Relaxed structures from a DFT study of these cases:
- tetrakis(ethylmethylamido)hafnium adsorbed on a full inhibitor layer of pyridine (bound by pyridine → pyridine*; 2.5 per nm²) on bare Ru(0001)
- the reaction Hf(NEtMe)4 → C12H31HfN4* + H* (by C-H scission; Hf(NEtMe)4 = tetrakis(ethylmethylamido)hafnium) at a full inhibitor layer of pyridine (bound by pyridine → pyridine*; 2.5 per nm²) on bare Ru(0001)
- the reaction Hf(NEtMe)4 → Hf(NEtMe)3* + NEtMe* (Hf(NEtMe)4 = tetrakis(ethylmethylamido)hafnium) at a full inhibitor layer of pyridine (bound by pyridine → pyridine*; 2.5 per nm²) on bare Ru(0001)
- tetrakis(ethylmethylamido)hafnium adsorbed on a full inhibitor layer of pyridine (bound by pyridine → pyridine*; 2.5 per nm²), less one molecule per cell, on bare Ru(0001)
- the reaction Hf(NEtMe)4 → C12H31HfN4* + H* (by C-H scission; Hf(NEtMe)4 = tetrakis(ethylmethylamido)hafnium) at a full inhibitor layer of pyridine (bound by pyridine → pyridine*; 2.5 per nm²), less one molecule per cell, on bare Ru(0001)

They can include metastable forms and reference structures, such as a clean host or a free molecule. Learned potentials proposed many of the starting structures, and made any amorphous part.

A slab (C27H47HfN7Ru100), relaxed in r2SCAN+rVV10 with the first 50 atoms held:
182
Lattice="13.485 0 0 -6.7425 11.6784 0 0 0 30" pbc="T T F"
Ru 0 1.557 6
Ru 2.697 1.557 6
Ru 5.394 1.557 6
Ru 8.091 1.557 6
Ru 10.788 1.557 6
Ru -1.349 3.893 6
Ru 1.348 3.893 6
Ru 4.045 3.893 6
Ru 6.742 3.893 6
Ru 9.439 3.893 6
Ru -2.697 6.229 6
Ru 0 6.229 6
Ru 2.697 6.229 6
Ru 5.394 6.229 6
Ru 8.091 6.229 6
Ru -4.046 8.564 6
Ru -1.349 8.564 6
Ru 1.348 8.564 6
Ru 4.045 8.564 6
Ru 6.742 8.564 6
Ru -5.394 10.9 6
Ru -2.697 10.9 6
Ru 0 10.9 6
Ru 2.697 10.9 6
Ru 5.394 10.9 6
Ru 1.348 0.779 8.126
Ru 4.045 0.779 8.126
Ru 6.742 0.779 8.126
Ru 9.439 0.779 8.126
Ru 12.136 0.779 8.126
Ru 0 3.114 8.126
Ru 2.697 3.114 8.126
Ru 5.394 3.114 8.126
Ru 8.091 3.114 8.126
Ru 10.788 3.114 8.126
Ru -1.349 5.45 8.126
Ru 1.348 5.45 8.126
Ru 4.045 5.45 8.126
Ru 6.742 5.45 8.126
Ru 9.439 5.45 8.126
Ru -2.697 7.786 8.126
Ru 0 7.786 8.126
Ru 2.697 7.786 8.126
Ru 5.394 7.786 8.126
Ru 8.091 7.786 8.126
Ru -4.046 10.121 8.126
Ru -1.349 10.121 8.126
Ru 1.348 10.121 8.126
Ru 4.045 10.121 8.126
Ru 6.742 10.121 8.126
Ru 2.701 1.553 10.242
Ru 5.401 1.56 10.249
Ru 10.791 1.557 10.235
Ru -1.353 3.882 10.238
Ru 1.348 3.877 10.24
Ru -2.702 6.219 10.243
Ru 0.005 6.229 10.211
Ru 5.396 6.225 10.244
Ru -4.044 8.568 10.245
Ru -1.35 8.567 10.249
Ru 1.351 8.571 10.247
Ru 4.051 8.563 10.233
Ru 6.749 8.56 10.244
Ru -0.002 10.891 10.245
Ru 2.691 10.887 10.249
Ru 0 1.568 10.256
Ru 8.081 1.556 10.253
Ru 4.062 3.877 10.265
Ru 6.741 3.873 10.257
Ru 9.448 3.891 10.252
Ru 2.703 6.23 10.252
Ru 8.094 6.227 10.268
Ru -5.392 10.887 10.262
Ru -2.695 10.887 10.259
Ru 5.396 10.891 10.267
Ru 6.772 0.744 12.305
Ru 1.336 0.763 12.278
Ru 4.043 0.809 12.298
Ru 9.443 0.797 12.284
Ru 12.149 0.757 12.276
Ru 2.706 3.085 12.298
Ru 8.138 3.106 12.307
Ru 10.757 3.071 12.311
Ru -1.368 5.436 12.335
Ru 1.347 5.442 12.291
Ru 4.033 5.439 12.269
Ru 6.741 5.428 12.299
Ru 9.418 5.415 12.287
Ru -2.67 7.763 12.313
Ru 0 7.787 12.267
Ru 5.393 7.771 12.323
Ru -1.302 10.118 12.304
Ru 1.314 10.14 12.328
Ru 6.751 10.168 12.297
Ru -0.014 3.046 12.433
Ru 5.385 3.148 12.444
Ru 2.66 7.764 12.351
Ru 8.096 7.768 12.357
Ru -4.051 10.168 12.409
Ru 4.045 10.158 12.362
H 6.795 2.286 13.325
H 4.62 0.939 14.298
H 6.158 5.604 14.331
C -1.245 3.502 14.401
C 1.153 3.862 14.351
N 1.045 5.241 14.365
C -0.25 5.755 14.383
C -4.115 7.305 14.374
C 3.769 7.263 14.365
N -2.815 7.8 14.403
N 5.006 7.897 14.403
C -2.674 9.172 14.374
C 4.971 9.281 14.418
C 2.528 9.38 14.405
H 2.167 3.494 14.549
C -1.413 4.946 14.461
C 2.525 7.947 14.495
C 8.202 8.116 14.503
C -5.081 9.55 14.496
C 3.786 10.063 14.515
C 0.066 2.963 14.576
C 5.204 3.638 14.604
H 3.792 6.203 14.629
H 9.289 6.244 14.627
H -1.659 9.528 14.591
C -3.764 10.079 14.552
H 11.389 2.877 14.674
H 4.189 4.072 14.678
H -0.335 6.802 14.676
H 5.902 9.747 14.707
H 1.618 9.92 14.682
H -5.868 10.203 14.849
H 9.181 1.746 14.899
H 7.247 4.293 14.918
H -2.301 5.364 14.915
H 1.676 7.413 14.897
H 7.296 7.703 14.934
H 3.833 11.064 14.927
H 0.24 1.972 14.978
C 6.232 4.695 14.975
H -3.586 11.059 14.968
H 3.326 1.785 15.215
C 4.376 1.461 15.277
N 5.3 2.522 15.504
H 9.547 3.995 15.481
H 8.055 0.774 15.827
C 8.881 1.494 15.934
H 4.469 0.687 16.043
H 6.075 5.109 15.984
H 9.718 0.967 16.42
C 9.464 3.723 16.552
N 8.475 2.675 16.677
H 10.457 3.337 16.836
H 8.168 5.359 17.141
Hf 6.511 2.468 17.188
H 9.896 5.743 17.156
H 4.207 4.68 17.298
C 9.161 4.963 17.37
H 0.105 10.403 17.62
H 3.617 1.791 17.791
H 1.376 11.604 17.91
H -2.25 11.073 18.041
N 6.154 0.673 18.117
C 0.386 11.279 18.229
C 4.691 4.828 18.267
H 4.97 5.891 18.344
N 5.846 3.968 18.381
H 9.201 4.749 18.439
C 4.877 0.229 18.657
C 3.811 1.31 18.753
H 3.933 4.632 19.037
H 2.872 0.869 19.093
H 0.475 10.932 19.268
H 4.1 2.09 19.456
H 7.541 3.564 19.523
C 6.62 4.162 19.599
H 6.956 5.211 19.663
H -1.711 11.479 19.66
H 5.676 2.712 20.905
C 5.912 3.777 20.896
H 4.986 4.338 21.031
H 6.554 3.99 21.753

A slab (C27H47HfN7Ru100), relaxed in r2SCAN+rVV10 with the first 50 atoms held:
182
Lattice="13.485 0 0 -6.7425 11.6784 0 0 0 30" pbc="T T F"
Ru 0 1.557 6
Ru 2.697 1.557 6
Ru 5.394 1.557 6
Ru 8.091 1.557 6
Ru 10.788 1.557 6
Ru -1.349 3.893 6
Ru 1.348 3.893 6
Ru 4.045 3.893 6
Ru 6.742 3.893 6
Ru 9.439 3.893 6
Ru -2.697 6.229 6
Ru 0 6.229 6
Ru 2.697 6.229 6
Ru 5.394 6.229 6
Ru 8.091 6.229 6
Ru -4.046 8.564 6
Ru -1.349 8.564 6
Ru 1.348 8.564 6
Ru 4.045 8.564 6
Ru 6.742 8.564 6
Ru -5.394 10.9 6
Ru -2.697 10.9 6
Ru 0 10.9 6
Ru 2.697 10.9 6
Ru 5.394 10.9 6
Ru 1.348 0.779 8.126
Ru 4.045 0.779 8.126
Ru 6.742 0.779 8.126
Ru 9.439 0.779 8.126
Ru 12.136 0.779 8.126
Ru 0 3.114 8.126
Ru 2.697 3.114 8.126
Ru 5.394 3.114 8.126
Ru 8.091 3.114 8.126
Ru 10.788 3.114 8.126
Ru -1.349 5.45 8.126
Ru 1.348 5.45 8.126
Ru 4.045 5.45 8.126
Ru 6.742 5.45 8.126
Ru 9.439 5.45 8.126
Ru -2.697 7.786 8.126
Ru 0 7.786 8.126
Ru 2.697 7.786 8.126
Ru 5.394 7.786 8.126
Ru 8.091 7.786 8.126
Ru -4.046 10.121 8.126
Ru -1.349 10.121 8.126
Ru 1.348 10.121 8.126
Ru 4.045 10.121 8.126
Ru 6.742 10.121 8.126
Ru 2.697 1.552 10.244
Ru 5.394 1.561 10.247
Ru 10.79 1.555 10.235
Ru -1.354 3.881 10.236
Ru 1.347 3.878 10.236
Ru -2.701 6.219 10.239
Ru 0.006 6.229 10.21
Ru 2.704 6.23 10.247
Ru 5.396 6.227 10.245
Ru -4.045 8.569 10.244
Ru -1.35 8.566 10.247
Ru 1.351 8.572 10.246
Ru 4.054 8.563 10.231
Ru 6.752 8.559 10.244
Ru 2.694 10.888 10.248
Ru 0 1.569 10.257
Ru 8.083 1.554 10.257
Ru 4.059 3.88 10.266
Ru 6.736 3.873 10.253
Ru 9.443 3.89 10.259
Ru 8.097 6.229 10.264
Ru -5.391 10.889 10.262
Ru -2.694 10.885 10.256
Ru -0.003 10.897 10.261
Ru 5.394 10.891 10.268
Ru 1.332 0.761 12.281
Ru 4.053 0.808 12.296
Ru 6.743 0.763 12.32
Ru 9.447 0.798 12.312
Ru 12.143 0.756 12.277
Ru 2.704 3.09 12.3
Ru 8.118 3.114 12.316
Ru 10.77 3.084 12.308
Ru -1.363 5.437 12.326
Ru 1.352 5.444 12.281
Ru 4.034 5.444 12.27
Ru 6.751 5.413 12.295
Ru 9.426 5.413 12.283
Ru -2.667 7.761 12.311
Ru 0.001 7.789 12.268
Ru 2.665 7.764 12.346
Ru 5.401 7.765 12.325
Ru -1.296 10.117 12.305
Ru 1.312 10.122 12.32
Ru 4.042 10.153 12.348
Ru 6.754 10.166 12.296
Ru -0.014 3.047 12.436
Ru 5.395 3.137 12.383
Ru 8.1 7.77 12.353
Ru -4.053 10.167 12.415
H 8.066 1.555 13.391
H 4.508 0.915 14.328
C 1.179 3.85 14.331
C -1.22 3.531 14.402
N 1.088 5.234 14.354
H 6.271 5.548 14.353
C -0.194 5.765 14.382
C 3.797 7.207 14.351
C -4.088 7.303 14.38
N -2.791 7.798 14.399
N 5.046 7.82 14.41
C -2.651 9.171 14.358
C 5.042 9.197 14.428
C 2.608 9.353 14.385
H 2.192 3.47 14.524
C -1.369 4.976 14.455
C 2.567 7.921 14.484
C 8.229 8.114 14.5
C -5.054 9.55 14.501
C 3.878 10.011 14.502
C 0.082 2.97 14.578
C 5.352 3.56 14.565
H 3.798 6.146 14.616
H 9.317 6.242 14.634
H -1.634 9.528 14.558
H 1.707 9.913 14.647
C -3.738 10.078 14.554
H 11.403 2.922 14.675
H 4.337 3.984 14.676
H -0.265 6.815 14.668
H 5.981 9.645 14.714
H 7.397 4.227 14.836
C 6.378 4.61 14.948
H -2.25 5.411 14.905
H 1.709 7.412 14.898
H 7.325 7.696 14.929
H -5.838 10.203 14.863
H 3.947 11.008 14.916
H 0.241 1.977 14.981
H -3.554 11.056 14.97
H 9.955 1.492 15.14
C 4.424 1.472 15.317
H 3.419 1.916 15.34
N 5.473 2.429 15.428
H 9.641 4.055 15.502
H 0.276 11.425 15.636
H 6.248 4.968 15.984
H 4.495 0.712 16.102
C 9.702 1.431 16.216
H 9.237 0.454 16.377
H -0.819 10.306 16.431
C 9.365 3.821 16.547
N 8.796 2.485 16.616
C 0.064 10.939 16.602
H 10.64 1.433 16.788
H 8.582 4.54 16.818
H 0.911 10.274 16.83
Hf 6.813 2.151 16.991
H 11.432 3.463 17.169
H -2.622 5.108 17.421
H 4.445 4.069 17.528
C 10.565 4.058 17.461
N 6.592 0.246 17.644
H -2.166 10.092 18.193
N 6.227 3.446 18.436
C 5.023 4.256 18.436
H 10.312 3.811 18.495
H 5.263 5.33 18.467
H 4.074 0.009 18.768
C -0.538 11.349 18.919
C -1.983 10.856 18.95
H 0.139 10.518 19.171
H 4.37 4.041 19.291
H 8.065 3.19 19.376
C 7.143 3.768 19.522
H 7.433 4.832 19.463
H 6.338 0.431 19.693
H -2.223 10.421 19.922
C 6.596 3.481 20.917
H 6.29 2.437 21.003
H 5.732 4.107 21.145
H 7.358 3.68 21.673

A slab (C27H47HfN7Ru100), relaxed in r2SCAN+rVV10 with the first 50 atoms held:
182
Lattice="13.485 0 0 -6.7425 11.6784 0 0 0 30" pbc="T T F"
Ru 0 1.557 6
Ru 2.697 1.557 6
Ru 5.394 1.557 6
Ru 8.091 1.557 6
Ru 10.788 1.557 6
Ru -1.349 3.893 6
Ru 1.348 3.893 6
Ru 4.045 3.893 6
Ru 6.742 3.893 6
Ru 9.439 3.893 6
Ru -2.697 6.229 6
Ru 0 6.229 6
Ru 2.697 6.229 6
Ru 5.394 6.229 6
Ru 8.091 6.229 6
Ru -4.046 8.564 6
Ru -1.349 8.564 6
Ru 1.348 8.564 6
Ru 4.045 8.564 6
Ru 6.742 8.564 6
Ru -5.394 10.9 6
Ru -2.697 10.9 6
Ru 0 10.9 6
Ru 2.697 10.9 6
Ru 5.394 10.9 6
Ru 1.348 0.779 8.126
Ru 4.045 0.779 8.126
Ru 6.742 0.779 8.126
Ru 9.439 0.779 8.126
Ru 12.136 0.779 8.126
Ru 0 3.114 8.126
Ru 2.697 3.114 8.126
Ru 5.394 3.114 8.126
Ru 8.091 3.114 8.126
Ru 10.788 3.114 8.126
Ru -1.349 5.45 8.126
Ru 1.348 5.45 8.126
Ru 4.045 5.45 8.126
Ru 6.742 5.45 8.126
Ru 9.439 5.45 8.126
Ru -2.697 7.786 8.126
Ru 0 7.786 8.126
Ru 2.697 7.786 8.126
Ru 5.394 7.786 8.126
Ru 8.091 7.786 8.126
Ru -4.046 10.121 8.126
Ru -1.349 10.121 8.126
Ru 1.348 10.121 8.126
Ru 4.045 10.121 8.126
Ru 6.742 10.121 8.126
Ru -0.006 1.548 10.238
Ru 2.7 1.553 10.236
Ru 10.786 1.565 10.242
Ru -1.361 3.879 10.242
Ru 1.358 3.893 10.236
Ru -2.713 6.226 10.235
Ru 0.011 6.225 10.221
Ru 5.393 6.222 10.248
Ru -4.044 8.572 10.245
Ru -1.355 8.567 10.242
Ru 4.047 8.56 10.236
Ru 6.75 8.561 10.242
Ru 5.396 1.558 10.259
Ru 8.088 1.558 10.253
Ru 4.051 3.892 10.265
Ru 6.743 3.889 10.265
Ru 9.45 3.885 10.258
Ru 2.699 6.225 10.251
Ru 8.082 6.226 10.254
Ru 1.351 8.571 10.252
Ru -5.389 10.886 10.258
Ru -2.692 10.898 10.254
Ru -0.002 10.901 10.26
Ru 2.693 10.89 10.258
Ru 5.39 10.888 10.272
Ru 1.347 0.772 12.267
Ru 4.054 0.818 12.303
Ru 6.734 0.774 12.298
Ru 9.426 0.806 12.304
Ru 12.156 0.766 12.282
Ru 0.014 3.048 12.325
Ru 2.731 3.099 12.29
Ru 5.425 3.123 12.311
Ru 8.088 3.121 12.304
Ru 1.325 5.407 12.339
Ru 4.051 5.408 12.307
Ru 6.734 5.405 12.302
Ru 9.4 5.429 12.286
Ru -1.385 5.456 12.314
Ru -2.681 7.774 12.305
Ru -0.004 7.783 12.266
Ru 5.408 7.758 12.317
Ru -1.301 10.126 12.313
Ru 1.307 10.138 12.317
Ru 6.755 10.173 12.292
Ru 10.803 3.099 12.401
Ru 2.639 7.76 12.366
Ru 8.098 7.771 12.367
Ru 4.043 10.139 12.355
Ru -4.063 10.182 12.427
C 3.873 7.134 14.321
C -1.82 3.536 14.441
C 0.685 3.648 14.398
N 0.746 5.042 14.366
C -0.498 5.671 14.394
C -4.184 7.428 14.392
N 5.074 7.823 14.388
N -2.861 7.869 14.387
C -2.666 9.232 14.364
C 2.547 9.181 14.415
C 4.992 9.201 14.422
C -0.513 2.889 14.48
C -1.743 4.993 14.465
H 3.962 6.062 14.536
C 2.596 7.753 14.507
C 8.179 8.291 14.502
C -5.05 9.722 14.494
C 3.774 9.929 14.503
H 8.738 0.681 14.612
H -1.633 9.549 14.561
C -3.708 10.187 14.563
H 3.983 1.687 14.693
H 1.622 3.165 14.669
H 9.17 6.382 14.67
H -0.482 6.725 14.677
H 1.616 9.685 14.681
H 5.906 9.699 14.716
H -5.818 10.403 14.844
H -0.445 1.872 14.854
H -2.574 5.552 14.869
H 1.776 7.166 14.903
H 7.257 7.905 14.921
H 3.776 10.923 14.929
H -3.467 11.166 14.954
H 10.887 3.083 15.052
H 3.476 3.985 15.12
H 8.961 2.316 15.225
C 8.851 1.277 15.555
H 5.072 0.822 15.786
C 4.318 1.615 15.755
H 0.431 10.877 15.84
H 9.803 0.972 16.022
C 3.895 3.947 16.143
H 6.267 6.002 16.085
N 4.864 2.87 16.211
H 3.448 1.283 16.344
H 4.413 4.897 16.283
N 7.709 1.138 16.412
H 8.636 6.31 16.847
C 0.625 11.452 16.764
H 10.154 4.395 16.976
H 2.067 4.691 17.023
Hf 6.724 2.803 17.073
H 2.192 2.937 17.072
C 6.506 6.238 17.126
H 2.629 10.655 17.103
C 2.764 3.862 17.166
H 6.398 7.317 17.247
N 8.058 4.349 17.318
H -0.32 11.465 17.317
C 7.904 5.778 17.475
H 9.533 2.859 17.595
C 1.668 10.733 17.614
C 9.412 3.945 17.654
H 5.768 5.76 17.78
H 1.337 9.718 17.846
H 3.166 3.91 18.18
H 8.143 6.067 18.513
H 4.315 1.516 18.579
H 1.819 11.27 18.553
H 9.681 4.248 18.679
N 6.237 2.256 18.967
C 5.001 1.653 19.417
H 8.21 2.493 19.624
H 5.179 0.667 19.872
C 7.199 2.44 20.045
H 4.479 2.266 20.166
H 7.034 4.581 20.238
H 7.192 1.554 20.698
C 6.949 3.697 20.873
H 5.95 3.69 21.314
H 7.674 3.784 21.686
